Relaxed point defects in TaAg3Te4 (P-43m)

Each is one defect in a periodic cell, named by the atoms that it adds and removes. Nearby atoms may have rearranged, and its site needn't be the most stable one. Unless it was free, the lattice is the bulk crystal's, which may come from another functional.

One interstitial H atom (Ag18HTa6Te24, charge +1), loosely relaxed in HSE06:
49
Lattice="-6.355 -6.355 6.355 -6.355 6.355 6.355 -6.355 0 -12.71" pbc="T T T"
Ag -6.336 -0.122 -9.463
Te -7.891 1.516 -7.914
Ta -12.7 0.033 -6.35
Ag -9.526 0.001 -6.335
Ta -6.349 -0.006 -6.314
Ag -12.673 3.194 -6.293
Te -7.913 -1.534 -4.763
Te -11.139 1.545 -4.766
Te -4.828 1.575 -4.778
Te -11.336 -4.627 -4.617
Ag -12.713 -0.021 -3.172
Ag -6.382 0.042 -3.142
Te -14.264 1.558 -1.563
Te -17.528 -1.451 -1.467
Te -11.161 -1.529 -1.517
Te -4.831 -1.523 -1.533
Te -7.926 1.59 -1.52
Te -11.12 4.774 -1.467
Ag -12.73 -3.177 -0.008
Ag -6.374 -3.146 0.03
Ta -12.724 0.007 0.023
Ag -9.548 0.04 0.026
Ta -6.377 0.032 0.026
Ag -3.226 0.02 0.03
Ta -0.06 0.03 0.032
Ag -15.892 0.063 0.044
Ag -12.744 3.175 0.035
Ag -6.354 3.212 0.016
Ag -9.528 -6.317 0.057
H -16.011 1.426 1.31
Te -14.286 -1.559 1.563
Te -7.93 -1.518 1.575
Te -1.57 -1.529 1.554
Te -11.195 1.549 1.583
Te -4.818 1.585 1.576
Te -7.891 4.836 1.59
Ag -12.757 0.001 3.203
Ag -6.377 0.034 3.184
Te -7.936 -4.815 4.825
Te -11.165 -1.513 4.817
Te -4.794 -1.503 4.782
Te -14.275 1.572 4.837
Te -7.881 1.609 4.827
Ag -6.372 -3.124 6.268
Ag -9.529 0.049 6.341
Ta -12.708 0.028 6.379
Te -7.912 -1.534 7.882
Te -11.144 1.59 7.913
Ag -12.69 0.056 9.537

One interstitial H atom (Ag18HTa6Te24, atomic moments summing to 0.7 μB), relaxed in HSE06:
49
Lattice="-6.355 -6.355 6.355 -6.355 6.355 6.355 -6.355 0 -12.71" pbc="T T T"
Ag -6.372 0.024 -9.52
Te -11.178 -1.526 -7.878
Te -7.919 1.57 -7.886
Ag -12.725 -3.163 -6.331
Ta -12.729 0.013 -6.329
Ag -9.548 0.026 -6.334
Ta -6.375 0.023 -6.337
Te -11.163 -4.809 -4.807
Te -14.266 -1.531 -4.775
Te -7.915 -1.528 -4.793
Te -11.185 1.559 -4.782
Te -4.831 1.576 -4.796
Ag -6.374 0.029 -3.161
Ag -12.694 -0.014 -3.124
Te -11.135 -1.573 -1.573
Te -14.28 1.574 -1.597
Te -4.83 -1.521 -1.531
Te -7.931 1.557 -1.523
Te -11.174 4.843 -1.533
Ag -9.546 -6.317 0.013
Ag -6.376 -3.163 0.011
Ag -12.704 -3.122 -0.017
Ag -15.901 -0.004 -0.022
Ag -9.587 -0.013 -0.011
Ta -6.38 0.015 0.021
Ag -3.194 0.019 0.016
Ta -0.015 0.007 0.011
Ag -12.716 3.198 0.001
Ag -6.377 3.187 0.019
Ta -12.77 0.075 0.062
H -13.818 1.1 1.109
Te -14.279 -1.575 1.572
Te -7.93 -1.53 1.56
Te -1.564 -1.526 1.566
Te -11.111 1.58 1.567
Te -4.827 1.556 1.567
Te -7.925 4.83 1.558
Ag -12.677 -0.009 3.188
Ag -6.374 0.003 3.193
Te -7.914 -4.796 4.824
Te -11.161 -1.547 4.838
Te -14.253 1.546 4.803
Te -7.919 1.552 4.828
Te -4.834 4.81 4.811
Ta -12.72 0.007 6.368
Ag -9.54 0.008 6.383
Ag -6.377 3.19 6.377
Te -11.178 1.559 7.913
Ag -12.727 0.013 9.541

One interstitial H atom (Ag18HTa6Te24, charge -1), loosely relaxed in HSE06:
49
Lattice="-6.355 -6.355 6.355 -6.355 6.355 6.355 -6.355 0 -12.71" pbc="T T T"
Ag -6.388 0.036 -9.523
Te -11.169 -1.537 -7.87
Te -7.897 1.6 -7.879
Ag -9.537 0.047 -6.352
Ta -6.361 0.041 -6.351
Ta -12.719 0.001 -6.326
Ag -12.73 3.165 -6.331
Te -11.174 -4.825 -4.828
Te -14.234 -1.52 -4.755
Te -7.897 -1.507 -4.815
Te -11.192 1.534 -4.776
Te -4.835 1.603 -4.819
Ag -6.361 0.049 -3.176
Ag -12.694 0 -3.032
Te -11.06 -1.627 -1.645
Te -14.311 1.612 -1.598
Te -11.158 4.87 -1.555
Te -4.839 -1.529 -1.545
Te -7.935 1.531 -1.515
Ag -9.544 -6.303 0.02
Ag -6.37 -3.171 0.019
Ag -12.7 -3.018 -0.017
Ag -15.901 -0.02 -0.041
Ag -9.671 -0.003 -0.005
Ta -6.384 0.003 0.012
Ag -3.2 -0.001 0.012
Ta -0.018 -0.006 0.005
Ag -12.688 3.216 -0.022
Ag -6.381 3.17 0.018
Ta -12.82 0.123 0.11
H -13.831 1.137 1.13
Te -7.942 -1.525 1.53
Te -14.313 -1.578 1.603
Te -1.561 -1.536 1.561
Te -4.833 1.536 1.568
Te -11.113 1.611 1.601
Te -7.926 4.824 1.552
Ag -12.658 -0.038 3.186
Ag -6.379 -0.028 3.19
Te -7.92 -4.812 4.82
Te -14.228 1.528 4.806
Te -7.918 1.53 4.828
Te -4.845 4.796 4.811
Te -11.154 -1.56 4.852
Ag -6.384 -3.169 6.376
Ta -12.713 -0.005 6.37
Ag -9.529 -0.012 6.399
Te -11.173 1.546 7.919
Ag -12.729 0 9.539
